Relaxed structures from a DFT study of the aqueous equilibrium [Bi(H2O)8]³⁺ + SO4²⁻ ⇌ [Bi(SO4)(H2O)6]⁺ + 2 H2O; ligand, in any protonation state: sulfate

They can include metastable forms and fragments. Learned potentials proposed many of the starting structures.

A dissolved species (1 Bi, 10 H, 9 O and 1 S atoms, charge +1, singlet), relaxed in B3LYP-D4 in a continuum of water:
21
pbc="F F F"
Bi 0.896 -0.567 -0.151
O -0.693 0.883 -0.551
S -1.901 1.222 0.383
O -2.777 2.083 -0.39
O -2.522 -0.073 0.735
O -1.335 1.88 1.574
O -0.349 -1.363 1.88
O 0.824 -0.747 -2.622
O 2.262 1.239 -1.123
O 1.281 1.17 1.571
O -1.076 -1.946 -0.875
H -0.019 -0.957 2.699
H -1.279 -1.052 1.781
H 0.242 -1.481 -2.883
H 1.686 -0.929 -3.034
H 2.938 0.934 -1.753
H 2.741 1.735 -0.436
H 1.598 0.797 2.411
H 0.386 1.554 1.76
H -1.86 -1.529 -0.455
H -1.043 -2.851 -0.521

A dissolved species (1 Bi, 8 H, 8 O and 1 S atoms, charge +1, singlet), relaxed in B3LYP-D4 in a continuum of water:
18
pbc="F F F"
Bi -0.188 -0.126 -0.696
O -0.143 -0.464 1.594
S 0.95 0.555 1.959
O 1.051 1.323 0.633
O 0.524 1.417 3.04
O 2.205 -0.151 2.203
O 2.008 -1.286 -0.481
O 0.09 1.936 -2.145
O -1.643 -2.148 -0.321
O -2.054 1.211 0.019
H 1.933 -2.25 -0.586
H 2.39 -1.143 0.411
H 0.341 1.722 -3.06
H 0.791 2.525 -1.816
H -1.611 -2.781 -1.059
H -1.388 -2.655 0.469
H -2.557 1.589 -0.725
H -2.7 0.724 0.562

A dissolved species (1 Bi, 10 H, 9 O and 1 S atoms, charge +1, singlet), relaxed in B3LYP-D4 in a continuum of water:
21
pbc="F F F"
Bi 0.706 0.809 -0.022
O -0.067 -1.234 -0.142
S -1.543 -1.693 0.102
O -1.816 -1.472 1.533
O -2.386 -0.82 -0.743
O -1.6 -3.09 -0.286
O 0.028 0.351 2.309
O -1.645 1.665 0.163
O -0.421 0.684 -2.265
O 2.262 -0.113 -1.72
O 2.55 -0.383 1.107
H -2.226 0.926 -0.136
H 1.991 0.148 -2.617
H -1.236 0.156 -2.129
H -0.342 1.136 2.747
H 3.436 -0.042 0.89
H -1.903 1.854 1.081
H 2.469 -0.318 2.074
H -0.725 1.555 -2.573
H -0.714 -0.305 2.247
H 3.181 0.187 -1.62

A dissolved species (1 Bi, 10 H, 9 O and 1 S atoms, charge +1, singlet), relaxed in B3LYP-D4 in a continuum of water:
21
pbc="F F F"
Bi 0.073 -1.056 -0.102
O -0.032 1.048 -0.695
S -0.174 2.278 0.263
O 0.874 2.114 1.295
O 0.02 3.456 -0.564
O -1.52 2.192 0.854
O 2.354 -0.133 0.366
O 1.45 -1.135 -2.157
O -1.401 -1.362 -2.06
O 0.203 -0.375 2.313
O -2.236 -0.409 0.518
H 2.825 -0.63 1.057
H 2.203 0.763 0.742
H 2.389 -1.006 -1.936
H 1.403 -1.978 -2.64
H -2.324 -1.5 -1.784
H -1.17 -2.127 -2.615
H -0.66 -0.424 2.759
H 0.46 0.575 2.327
H -2.193 0.559 0.733
H -2.544 -0.85 1.327

A dissolved species (1 Bi, 12 H, 10 O and 1 S atoms, charge +1, singlet), relaxed in B3LYP-D4 in a continuum of water:
24
pbc="F F F"
Bi 0.025 -0.53 0.099
O -0.143 1.543 1.106
S -0.19 2.943 0.476
O -0.264 3.921 1.554
O 1.042 3.096 -0.337
O -1.389 2.988 -0.399
O 0.721 -0.872 2.517
O 2.166 -2.019 0.069
O -1.473 0.58 -1.451
O 1.632 0.688 -1.261
O -0.539 -2.278 -1.684
O -2.217 -1.035 1.084
H 2.334 -2.389 -0.814
H -2.314 -0.652 1.973
H 0.604 -1.788 2.82
H 0.259 -2.704 -2.042
H -1.127 0.575 -2.359
H 2.543 0.418 -1.055
H 0.197 -0.328 3.129
H -1.549 1.544 -1.18
H -1.004 -1.912 -2.454
H 2.073 -2.792 0.651
H -2.94 -0.652 0.558
H 1.553 1.653 -1.002

A dissolved species (1 Bi, 12 H, 10 O and 1 S atoms, charge +1, singlet), relaxed in B3LYP-D4 in a continuum of water:
24
pbc="F F F"
Bi 0.048 -0.491 -0.023
O -0.174 1.505 1.125
S -0.088 2.954 0.623
O -0.269 3.841 1.765
O 1.247 3.118 -0.005
O -1.156 3.127 -0.393
O 0.688 -0.99 2.381
O 2.16 -2.023 -0.061
O -1.238 0.801 -1.627
O 1.778 0.797 -1.121
O -0.285 -1.983 -2.075
O -2.308 -0.93 0.738
H 2.355 -2.338 -0.96
H -2.344 -1.573 1.467
H 0.581 -1.927 2.617
H -1.154 -1.875 -2.498
H -1.34 1.732 -1.269
H 2.661 0.454 -0.903
H 0.138 -0.498 3.014
H -2.137 0.443 -1.726
H -0.214 -2.93 -1.869
H 2.032 -2.829 0.467
H -2.713 -0.119 1.093
H 1.733 1.734 -0.762

A dissolved species (1 Bi, 14 H, 11 O and 1 S atoms, charge +1, singlet), relaxed in B3LYP-D4 in a continuum of water:
27
pbc="F F F"
Bi -0.143 -0.108 -0.416
O 0.757 1.857 0.456
S 1.228 2.046 1.902
O 0.153 1.49 2.775
O 1.435 3.47 2.134
O 2.47 1.257 2.065
O -2.384 -1.319 -0.972
O -1.942 1.047 0.988
O 0.303 -2.585 -1.053
O -0.136 -1.109 1.888
O 2.28 -0.603 0.106
O 1.248 0.359 -2.473
O -1.344 1.566 -1.881
H -2.477 -2.159 -0.494
H -3.157 -0.792 -0.709
H -2.607 0.419 1.314
H -1.446 1.345 1.784
H -0.191 -2.848 -1.848
H 1.235 -2.759 -1.264
H -0.014 -0.334 2.487
H 0.636 -1.682 2.033
H 2.517 -0.005 0.863
H 2.405 -1.508 0.434
H 0.801 0.12 -3.303
H 2.064 -0.169 -2.454
H -2.246 1.722 -1.557
H -1.444 1.28 -2.804

A dissolved species (1 Bi, 12 H, 10 O and 1 S atoms, charge +1, singlet), relaxed in B3LYP-D4 in a continuum of water:
24
pbc="F F F"
Bi 0.145 0.051 0.008
O -0.867 1.807 -1.312
S -2.099 2.075 -0.454
O -1.738 1.394 0.854
O -3.255 1.388 -1.056
O -2.314 3.502 -0.274
O 1.052 1.256 2.002
O -0.703 -1.473 1.883
O 0.837 -0.934 -2.224
O 2.085 1.46 -0.756
O -1.908 -1.071 -1.052
O 2.187 -1.392 0.658
H 1.91 0.893 2.282
H -0.697 -2.409 1.621
H -2.597 -0.373 -1.152
H 2.039 -1.871 1.49
H 2.107 1.534 -1.725
H 0.245 -1.659 -2.489
H 2.355 -2.081 -0.006
H 1.731 -1.314 -2.223
H 2.934 1.057 -0.51
H -2.286 -1.724 -0.44
H 0.467 1.161 2.774
H -1.63 -1.277 2.1

A dissolved species (1 Bi, 14 H, 11 O and 1 S atoms, charge +1, singlet), relaxed in B3LYP-D4 in a continuum of water:
27
pbc="F F F"
Bi -0.149 -0.105 -0.428
O 0.817 1.835 0.436
S 1.241 2.034 1.896
O 0.101 1.566 2.737
O 1.524 3.449 2.101
O 2.426 1.179 2.131
O -2.392 -1.349 -0.886
O -1.933 1.169 0.878
O 0.296 -2.572 -1.097
O -0.264 -1.042 1.899
O 2.242 -0.698 0.189
O 1.376 0.382 -2.38
O -1.326 1.465 -2.012
H -2.497 -2.127 -0.313
H -3.164 -0.79 -0.698
H -1.453 1.476 1.68
H -2.633 0.578 1.203
H -0.269 -2.852 -1.836
H 1.207 -2.707 -1.407
H -0.142 -0.257 2.486
H 0.484 -1.632 2.088
H 2.474 -0.1 0.948
H 2.316 -1.604 0.53
H 1.066 0.008 -3.222
H 2.232 -0.044 -2.204
H -2.265 1.567 -1.782
H -1.315 1.171 -2.938

A dissolved species (1 Bi, 14 H, 11 O and 1 S atoms, charge +1, singlet), relaxed in B3LYP-D4 in a continuum of water:
27
pbc="F F F"
Bi -0.125 -0.418 -0.124
O 2.032 0.423 0.21
S 2.356 1.78 0.844
O 2.056 1.673 2.29
O 3.758 2.085 0.587
O 1.443 2.773 0.209
O 0.373 1.33 -1.935
O -2.187 -1.551 0.962
O -1.096 1.77 0.664
O 0.94 -1.592 -2.107
O -2.17 -0.319 -1.73
O 0.207 -0.288 2.37
O 0.879 -2.596 0.638
H -1.902 -0.151 -2.649
H -0.436 1.717 -2.309
H -0.332 2.392 0.587
H 0.781 -1.088 -2.923
H 0.584 -3.363 0.12
H -0.606 -0.002 2.816
H -2.98 -0.991 0.918
H 0.628 -2.789 1.557
H 0.577 -2.478 -2.274
H -2.647 -1.165 -1.757
H 0.793 2.053 -1.416
H -2.05 -1.72 1.908
H 0.872 0.433 2.529
H -1.748 2.084 0.014

A dissolved species with 12 outer waters (1 Bi, 38 H, 23 O and 1 S atoms, charge +1, singlet), relaxed in B3LYP-D4 in a continuum of water:
63
pbc="F F F"
Bi -0.16 -0.323 0.137
O 0.776 1.654 1.029
S 1.422 1.854 2.385
O 0.645 1.08 3.384
O 1.413 3.292 2.684
O 2.81 1.33 2.29
O -2.223 -1.913 -0.128
O -1.764 0.866 1.828
O 0.607 -2.492 -0.959
O -0.019 -1.474 2.435
O 2.309 -0.762 0.577
O 0.943 0.679 -1.834
O -1.912 0.99 -1.127
H -2.327 -2.417 0.713
H -3.047 -1.364 -0.2
H -2.582 0.392 2.125
H -1.201 0.981 2.619
H -0.037 -2.698 -1.673
H 1.502 -2.442 -1.397
H 0.328 -0.761 3.016
H 0.677 -2.169 2.342
H 2.65 -0.12 1.241
H 2.394 -1.652 0.975
H 0.396 0.438 -2.625
H 1.885 0.417 -2.01
H -1.9 1.941 -0.831
H -1.734 0.932 -2.09
O -2.062 3.237 0.295
H -1.243 3.784 0.381
H -1.989 2.557 0.998
O 1.705 -3.321 1.478
H 1.245 -3.419 0.618
H 2.045 -4.195 1.72
O 3.063 -2.43 -2.037
H 3.337 -1.483 -2.071
H 3.105 -2.74 -2.954
O 1.687 3.362 -1.477
H 1.299 2.478 -1.67
H 1.839 3.776 -2.339
O -1.013 0.01 -3.554
H -1.249 -0.935 -3.387
H -1.118 0.16 -4.505
O 0.273 4.709 0.506
H 0.767 4.298 -0.239
H 0.667 4.293 1.302
O -2.445 -2.74 2.475
H -2.477 -3.595 2.928
H -1.559 -2.352 2.664
O 3.935 2.193 -0.228
H 3.614 1.914 0.654
H 3.197 2.719 -0.608
O -4.015 -0.502 2.484
H -4.482 -0.289 3.306
H -3.6 -1.387 2.617
O -4.32 -0.19 -0.296
H -4.369 -0.119 0.679
H -3.609 0.426 -0.572
O 3.603 0.262 -2.115
H 3.989 0.627 -2.926
H 3.829 0.907 -1.392
O -1.534 -2.548 -2.68
H -1.969 -3.275 -3.151
H -1.993 -2.459 -1.812

A dissolved species with 12 outer waters (1 Bi, 36 H, 22 O and 1 S atoms, charge +1, singlet), relaxed in B3LYP-D4 in a continuum of water:
60
pbc="F F F"
Bi -0.145 -0.148 -0.75
O 0.078 1.674 0.703
S 0.436 3.129 0.495
O 0.458 3.757 1.829
O 1.748 3.203 -0.172
O -0.616 3.739 -0.361
O 0.109 -0.957 1.614
O 1.42 -2.236 -0.749
O -1.034 1.668 -2.113
O 1.945 0.803 -1.434
O -0.23 -0.984 -3.15
O -2.529 0.158 0.109
H 1.352 -2.768 -1.575
H -2.505 -0.036 1.078
H 0.247 -1.929 1.72
H 0.195 -1.866 -3.259
H -0.516 1.74 -2.959
H 2.683 0.294 -0.975
H -0.663 -0.677 2.171
H -0.953 2.532 -1.645
H -1.183 -1.078 -3.443
H 1.264 -2.842 0.013
H -2.789 1.117 0.073
H 1.998 1.725 -1.073
O 1.064 -3.476 1.652
H 1.855 -3.303 2.227
H 0.693 -4.327 1.927
O -3.101 2.805 0.383
H -3.866 3.257 -0.003
H -2.303 3.273 0.044
O -4.121 -1.391 -1.506
H -3.58 -0.865 -0.868
H -4.112 -2.296 -1.159
O 3.223 -2.645 3.08
H 3.18 -2.797 4.037
H 3.086 -1.674 2.966
O 1.085 -3.403 -3.215
H 1.852 -3.502 -3.801
H 0.573 -4.222 -3.318
O 3.659 -0.714 -0.11
H 3.398 -0.433 0.801
H 3.034 -1.445 -0.311
O -2.048 2.72 3.018
H -1.17 3.079 2.779
H -2.58 2.845 2.204
O 0.38 1.396 -4.393
H 0.353 0.451 -4.116
H 1.304 1.666 -4.279
O 2.446 2.508 3.382
H 2.172 2.521 4.312
H 1.73 2.98 2.9
O 2.611 -0.062 2.36
H 2.59 0.845 2.749
H 1.677 -0.27 2.127
O -2.083 0.011 2.809
H -2.599 -0.39 3.525
H -2.044 0.988 2.992
O -2.791 -1.087 -3.859
H -3.029 -1.813 -4.455
H -3.308 -1.249 -3.027
